Relaxed crystal structures

TmZrN2 (R-3m), relaxed in r2SCAN:
{"group": "R-3m", "cell": {"a": 3.292, "c": 16.25}, "sites": [["Tm", "3a", 0, 0, 0], ["Zr", "3b", 0, 0, 0.5], ["N", "6c", 0, 0, 0.2462]]}
